Relaxed structures: I4/mcm CuAl2(110) on P42/mnm MoO2(101)

4 cells of CuAl2(110) on 3 of MoO2(101), with [1-1-1] along [010]; the film is strained by +1.8% and +0.0% in the plane and −0.6% along its normal. The learned potential PET-MAD placed the film on the substrate, for up to three pairs of terminations. DFT then relaxed up to 6 Å on each side of the interface, with the rest of the substrate held and the rest of the film rigid, and the same atoms of each slab alone.

The interface (48 Al, 24 Cu, 30 Mo and 60 O atoms), relaxed in r2SCAN+rVV10:
162
Lattice="4.912 0 0 0 16.8236 0 0 0 38.4" pbc="T T F"
O 1.121 1.42 7.675
O 1.338 4.228 7.676
O 1.121 7.028 7.675
O 1.338 9.836 7.676
O 1.121 12.636 7.675
O 1.338 15.444 7.676
Mo 2.301 2.648 8.413
Mo 0.161 5.453 8.413
Mo 2.301 8.256 8.413
Mo 0.161 11.061 8.413
Mo 2.301 13.864 8.413
Mo 0.161 16.669 8.413
O 3.556 1.129 8.874
O 3.813 3.932 8.872
O 3.556 6.737 8.874
O 3.813 9.54 8.872
O 3.556 12.345 8.874
O 3.813 15.148 8.872
O 1.081 0.258 10.027
O 1.376 3.062 10.024
O 1.081 5.865 10.027
O 1.376 8.67 10.024
O 1.081 11.473 10.027
O 1.376 14.278 10.024
Mo 2.52 1.494 10.586
Mo 4.85 4.297 10.583
Mo 2.52 7.101 10.586
Mo 4.85 9.905 10.583
Mo 2.52 12.709 10.586
Mo 4.85 15.513 10.583
O 3.924 2.633 11.344
O 3.447 5.438 11.345
O 3.924 8.241 11.344
O 3.447 11.046 11.345
O 3.924 13.849 11.344
O 3.447 16.654 11.345
O 1.475 1.468 12.373
O 0.985 4.268 12.374
O 1.475 7.075 12.373
O 0.985 9.876 12.374
O 1.475 12.683 12.373
O 0.985 15.484 12.374
Mo 0 2.611 13.119
Mo 2.456 5.415 13.119
Mo 0 8.219 13.119
Mo 2.456 11.023 13.119
Mo 0 13.827 13.119
Mo 2.456 16.631 13.119
O 3.818 1.041 13.668
O 3.536 3.854 13.67
O 3.818 6.658 13.679
O 3.543 9.471 13.73
O 3.819 12.261 13.668
O 3.523 15.054 13.705
O 1.081 3.02 14.744
O 1.383 5.786 14.749
O 1.395 0.216 14.761
O 1.111 8.614 14.783
O 1.365 11.425 14.754
O 1.058 14.247 14.766
Mo 4.85 1.496 15.294
Mo 2.586 4.263 15.339
Mo 4.895 7.023 15.268
Mo 4.818 12.689 15.311
Mo 2.552 9.92 15.362
Mo 2.494 15.473 15.358
O 3.913 5.435 16.048
O 3.479 2.606 16.107
O 3.878 11.062 16.088
O 3.397 13.82 16.149
O 3.955 16.621 16.087
O 3.581 8.286 16.185
O 0.944 1.54 17.031
O 0.906 12.735 17.014
O 1.756 4.197 17.145
O 0.995 6.937 17.059
O 1.51 15.469 17.204
O 1.707 9.777 17.378
Mo 2.388 7.918 17.714
Mo 0.223 16.748 17.85
Mo 2.254 13.657 18.045
Mo 2.228 2.469 18.096
Mo 0.613 5.363 18.236
Mo 0.637 11.237 18.188
O 3.504 0.976 18.523
O 3.862 6.754 18.729
O 3.814 15.062 18.702
O 3.986 4.041 19.027
O 3.848 12.4 19.034
O 4.849 9.454 19.282
Al 2.872 5.377 19.461
Al 4.886 13.814 19.513
Al 1.645 9.396 19.886
Al 3.558 16.459 19.86
Al 0.557 3.45 20.003
Al 4.013 8.044 20.016
Al 2.302 12.064 20.072
Al 1.136 0.822 20.189
Al 1.138 6.267 21.124
Al 1.571 14.717 21.343
Al 3.765 2.169 21.834
Al 3.936 10.538 21.834
Cu 3.648 6.325 21.891
Cu 3.995 14.765 21.941
Cu 2.61 0.032 22.026
Cu 2.571 8.454 22.033
Cu 1.469 10.605 22.106
Cu 0.258 12.677 22.076
Cu 1.32 2.205 22.184
Cu 0.019 4.294 22.227
Al 2.457 4.377 22.844
Al 0.171 8.324 22.807
Al 2.705 12.757 22.872
Al 0.198 16.786 22.877
Al 2.612 1.439 24.241
Al 0.134 5.741 24.187
Al 2.55 7.035 24.17
Al 2.682 9.881 24.228
Al 0.175 11.274 24.227
Al 0.252 14.122 24.183
Al 2.655 15.431 24.151
Al 0.064 2.831 24.27
Al 0.159 0.05 25.53
Al 2.615 4.256 25.53
Al 0.159 8.462 25.53
Al 2.615 12.668 25.53
Cu 2.613 0.05 26.279
Cu 1.385 2.153 26.284
Cu 0.157 4.255 26.279
Cu 3.841 6.359 26.284
Cu 2.613 8.461 26.279
Cu 1.385 10.564 26.284
Cu 0.157 12.667 26.279
Cu 3.841 14.77 26.284
Al 3.843 2.152 27.017
Al 1.387 6.358 27.017
Al 3.843 10.564 27.017
Al 1.387 14.77 27.017
Al 1.362 0.722 28.351
Al 1.406 3.58 28.352
Al 3.818 4.928 28.351
Al 3.862 7.786 28.352
Al 1.362 9.134 28.351
Al 1.406 11.992 28.352
Al 3.818 13.34 28.351
Al 3.862 16.198 28.352
Al 3.841 2.153 29.758
Al 1.385 6.359 29.758
Al 3.841 10.565 29.758
Al 1.385 14.771 29.758
Cu 1.385 2.152 30.442
Cu 3.841 6.358 30.442
Cu 1.385 10.564 30.442
Cu 3.841 14.77 30.442
Cu 2.613 0.048 30.454
Cu 0.157 4.254 30.454
Cu 2.613 8.46 30.454
Cu 0.157 12.666 30.454
Al 0.157 0.052 30.847
Al 2.613 4.258 30.847
Al 0.157 8.464 30.847
Al 2.613 12.67 30.847

The strained slab of I4/mcm CuAl2(110) alone (48 Al and 24 Cu atoms), relaxed in r2SCAN+rVV10:
72
Lattice="4.912 0 0 0 16.8236 0 0 0 24" pbc="T T F"
Al 1.115 0.716 6.569
Al 1.182 3.586 6.569
Al 3.571 4.921 6.569
Al 3.638 7.792 6.569
Al 1.115 9.127 6.569
Al 1.182 11.997 6.569
Al 3.571 13.333 6.569
Al 3.638 16.203 6.569
Al 3.606 2.151 7.87
Al 1.15 6.357 7.868
Al 3.606 10.563 7.871
Al 1.15 14.769 7.866
Cu 2.378 0.048 8.704
Cu 1.151 2.151 8.696
Cu 4.834 4.254 8.704
Cu 3.607 6.357 8.697
Cu 2.378 8.46 8.704
Cu 1.151 10.563 8.696
Cu 4.834 12.666 8.704
Cu 3.607 14.769 8.697
Al 4.835 0.047 9.365
Al 2.378 4.254 9.366
Al 4.834 8.459 9.366
Al 2.378 12.667 9.365
Al 2.434 1.489 10.791
Al 4.784 2.813 10.792
Al 4.89 5.695 10.791
Al 2.328 7.019 10.792
Al 2.434 9.9 10.791
Al 4.784 11.225 10.792
Al 4.89 14.106 10.791
Al 2.328 15.431 10.792
Al 4.84 0.047 12.108
Al 2.384 4.253 12.108
Al 4.84 8.459 12.108
Al 2.384 12.665 12.108
Cu 2.382 0.047 12.858
Cu 1.154 2.15 12.862
Cu 4.838 4.253 12.858
Cu 3.61 6.356 12.862
Cu 2.382 8.459 12.858
Cu 1.154 10.562 12.862
Cu 4.838 12.665 12.858
Cu 3.61 14.768 12.862
Al 3.612 2.15 13.595
Al 1.156 6.356 13.595
Al 3.612 10.562 13.595
Al 1.156 14.767 13.595
Al 1.131 0.72 14.93
Al 1.174 3.577 14.93
Al 3.587 4.926 14.93
Al 3.63 7.783 14.93
Al 1.131 9.132 14.93
Al 1.174 11.989 14.93
Al 3.587 13.337 14.93
Al 3.63 16.195 14.93
Al 3.609 2.15 16.336
Al 1.153 6.356 16.336
Al 3.609 10.562 16.336
Al 1.153 14.768 16.336
Cu 2.382 0.046 17.032
Cu 1.154 2.15 17.021
Cu 4.838 4.252 17.032
Cu 3.61 6.356 17.021
Cu 2.382 8.457 17.032
Cu 1.154 10.562 17.021
Cu 4.838 12.663 17.032
Cu 3.61 14.767 17.021
Al 4.837 0.049 17.425
Al 2.381 4.255 17.425
Al 4.837 8.461 17.425
Al 2.381 12.667 17.425

The interface (48 Al, 24 Cu, 30 Mo and 60 O atoms), relaxed in r2SCAN+rVV10:
162
Lattice="4.912 0 0 0 16.8236 0 0 0 38.4" pbc="T T F"
O 1.121 1.42 7.539
O 1.338 4.228 7.541
O 1.121 7.028 7.539
O 1.338 9.836 7.541
O 1.121 12.636 7.539
O 1.338 15.444 7.541
Mo 2.301 2.648 8.278
Mo 0.161 5.453 8.278
Mo 2.301 8.256 8.278
Mo 0.161 11.061 8.278
Mo 2.301 13.864 8.278
Mo 0.161 16.669 8.278
O 3.556 1.129 8.738
O 3.813 3.932 8.737
O 3.556 6.737 8.738
O 3.813 9.54 8.737
O 3.556 12.345 8.738
O 3.813 15.148 8.737
O 1.081 0.258 9.891
O 1.376 3.062 9.888
O 1.081 5.865 9.891
O 1.376 8.67 9.888
O 1.081 11.473 9.891
O 1.376 14.278 9.888
Mo 4.85 4.297 10.448
Mo 4.85 9.905 10.448
Mo 4.85 15.513 10.448
Mo 2.52 1.494 10.451
Mo 2.52 7.101 10.451
Mo 2.52 12.709 10.451
O 3.924 2.633 11.209
O 3.447 5.438 11.21
O 3.924 8.241 11.209
O 3.447 11.046 11.21
O 3.924 13.849 11.209
O 3.447 16.654 11.21
O 1.475 1.468 12.238
O 0.985 4.268 12.239
O 1.475 7.075 12.238
O 0.985 9.876 12.239
O 1.475 12.683 12.238
O 0.985 15.484 12.239
Mo 0 2.611 12.983
Mo 2.456 5.415 12.983
Mo 0 8.219 12.983
Mo 2.456 11.023 12.983
Mo 0 13.827 12.983
Mo 2.456 16.631 12.983
O 3.525 3.835 13.53
O 3.849 6.635 13.531
O 3.845 12.247 13.54
O 3.52 15.051 13.547
O 3.859 1.03 13.553
O 3.505 9.438 13.551
O 1.41 0.244 14.62
O 1.06 3.055 14.619
O 1.413 5.857 14.621
O 1.031 8.66 14.618
O 1.397 11.463 14.618
O 1.052 14.258 14.624
Mo 4.891 1.485 15.204
Mo 2.496 4.269 15.179
Mo 4.869 7.082 15.175
Mo 2.469 9.89 15.195
Mo 4.876 12.68 15.189
Mo 2.483 15.496 15.201
O 3.423 2.588 15.863
O 4.016 5.362 15.918
O 3.356 8.154 15.91
O 3.943 10.99 15.864
O 3.393 13.783 15.926
O 3.971 16.585 15.927
O 0.948 7.088 16.938
O 1.015 1.468 16.994
O 1.535 4.315 16.982
O 1.395 9.871 16.979
O 0.974 12.729 16.996
O 1.481 15.517 16.972
Mo 0.063 5.293 17.718
Mo 2.363 8.141 17.721
Mo 2.424 13.679 17.73
Mo 0.054 16.622 17.72
Mo 2.564 2.552 17.833
Mo 4.788 10.854 17.824
O 3.575 1.063 18.124
O 3.926 3.838 18.13
O 3.546 6.614 18.114
O 3.688 9.394 18.141
O 3.521 12.192 18.136
O 3.813 15.05 18.118
Al 3.609 6.835 19.901
Al 3.651 15.271 19.897
Al 1.041 2.667 20.054
Al 1.289 11.178 20.073
Cu 1.149 6.89 20.33
Cu 0.038 9.043 20.359
Cu 1.197 15.31 20.387
Cu 4.822 0.528 20.497
Cu 2.279 4.762 20.511
Cu 3.501 2.656 20.554
Cu 3.728 11.144 20.559
Cu 2.437 13.266 20.556
Al 2.368 0.515 21.243
Al 4.765 4.806 21.22
Al 2.459 8.971 21.173
Al 4.895 13.282 21.305
Al 2.397 6.263 22.529
Al 4.828 7.592 22.494
Al 4.802 1.973 22.573
Al 2.26 3.363 22.607
Al 0.039 10.416 22.586
Al 2.405 11.816 22.593
Al 2.425 14.684 22.615
Al 4.836 15.958 22.592
Al 4.826 4.812 23.93
Al 2.39 9.002 23.907
Al 2.37 0.582 23.962
Al 4.848 13.231 23.984
Cu 4.832 0.602 24.688
Cu 3.59 2.704 24.671
Cu 2.373 4.816 24.654
Cu 1.15 6.91 24.668
Cu 4.841 8.999 24.654
Cu 3.625 11.105 24.668
Cu 2.387 13.212 24.697
Cu 1.155 15.322 24.711
Al 1.153 2.699 25.433
Al 3.609 6.905 25.433
Al 1.153 11.11 25.433
Al 3.609 15.316 25.433
Al 3.562 1.26 26.76
Al 3.656 4.144 26.761
Al 1.106 5.466 26.76
Al 1.2 8.35 26.761
Al 3.562 9.672 26.76
Al 3.656 12.556 26.761
Al 1.106 13.878 26.76
Al 1.2 16.762 26.761
Al 1.148 2.702 28.152
Al 3.604 6.908 28.152
Al 1.148 11.113 28.152
Al 3.604 15.319 28.152
Cu 4.833 0.598 28.849
Cu 3.603 2.701 28.846
Cu 2.377 4.804 28.849
Cu 1.147 6.907 28.846
Cu 4.833 9.01 28.849
Cu 3.603 11.113 28.846
Cu 2.377 13.216 28.849
Cu 1.147 15.319 28.846
Al 2.377 0.597 29.667
Al 4.833 4.803 29.667
Al 2.377 9.009 29.667
Al 4.833 13.215 29.667
Al 4.854 2.027 30.966
Al 2.34 3.376 30.964
Al 2.398 6.233 30.966
Al 4.795 7.582 30.964
Al 4.854 10.439 30.966
Al 2.34 11.788 30.964
Al 2.398 14.645 30.966
Al 4.795 15.994 30.964

The strained slab of I4/mcm CuAl2(110) alone (48 Al and 24 Cu atoms), relaxed in r2SCAN+rVV10:
72
Lattice="4.912 0 0 0 16.8236 0 0 0 24" pbc="T T F"
Al 1.01 2.864 6.475
Al 3.466 7.07 6.475
Al 1.01 11.276 6.475
Al 3.466 15.482 6.475
Cu 3.466 2.864 6.944
Cu 1.01 7.07 6.944
Cu 3.466 11.276 6.944
Cu 1.01 15.482 6.944
Cu 4.694 0.761 6.951
Cu 2.238 4.967 6.951
Cu 4.694 9.173 6.951
Cu 2.238 13.379 6.951
Al 2.238 0.761 7.639
Al 4.694 4.967 7.639
Al 2.238 9.173 7.638
Al 4.694 13.379 7.639
Al 4.722 2.19 9.04
Al 2.212 3.539 9.04
Al 2.266 6.396 9.04
Al 4.668 7.744 9.04
Al 4.722 10.602 9.04
Al 2.212 11.95 9.04
Al 2.266 14.808 9.04
Al 4.668 16.156 9.04
Al 2.239 0.761 10.4
Al 4.695 4.967 10.4
Al 2.239 9.173 10.4
Al 4.695 13.379 10.4
Cu 4.694 0.761 11.134
Cu 3.467 2.865 11.14
Cu 2.238 4.967 11.134
Cu 1.011 7.071 11.14
Cu 4.694 9.173 11.134
Cu 3.467 11.277 11.14
Cu 2.238 13.379 11.134
Cu 1.011 15.483 11.14
Al 1.011 2.864 11.89
Al 3.467 7.069 11.89
Al 1.011 11.275 11.89
Al 3.467 15.481 11.89
Al 1.058 0.103 13.217
Al 3.42 1.425 13.217
Al 3.514 4.309 13.217
Al 0.964 5.631 13.217
Al 1.058 8.515 13.217
Al 3.42 9.837 13.217
Al 3.514 12.721 13.217
Al 0.964 14.043 13.217
Al 1.006 2.867 14.608
Al 3.462 7.072 14.608
Al 1.006 11.278 14.608
Al 3.462 15.484 14.608
Cu 4.691 0.763 15.306
Cu 3.461 2.866 15.302
Cu 2.235 4.969 15.306
Cu 1.004 7.072 15.302
Cu 4.691 9.175 15.306
Cu 3.461 11.278 15.302
Cu 2.235 13.381 15.306
Cu 1.004 15.484 15.302
Al 2.235 0.762 16.124
Al 4.691 4.968 16.124
Al 2.235 9.174 16.124
Al 4.691 13.38 16.124
Al 4.712 2.192 17.423
Al 2.197 3.541 17.42
Al 2.256 6.397 17.423
Al 4.653 7.747 17.42
Al 4.712 10.604 17.423
Al 2.197 11.953 17.42
Al 2.256 14.809 17.423
Al 4.653 16.159 17.42
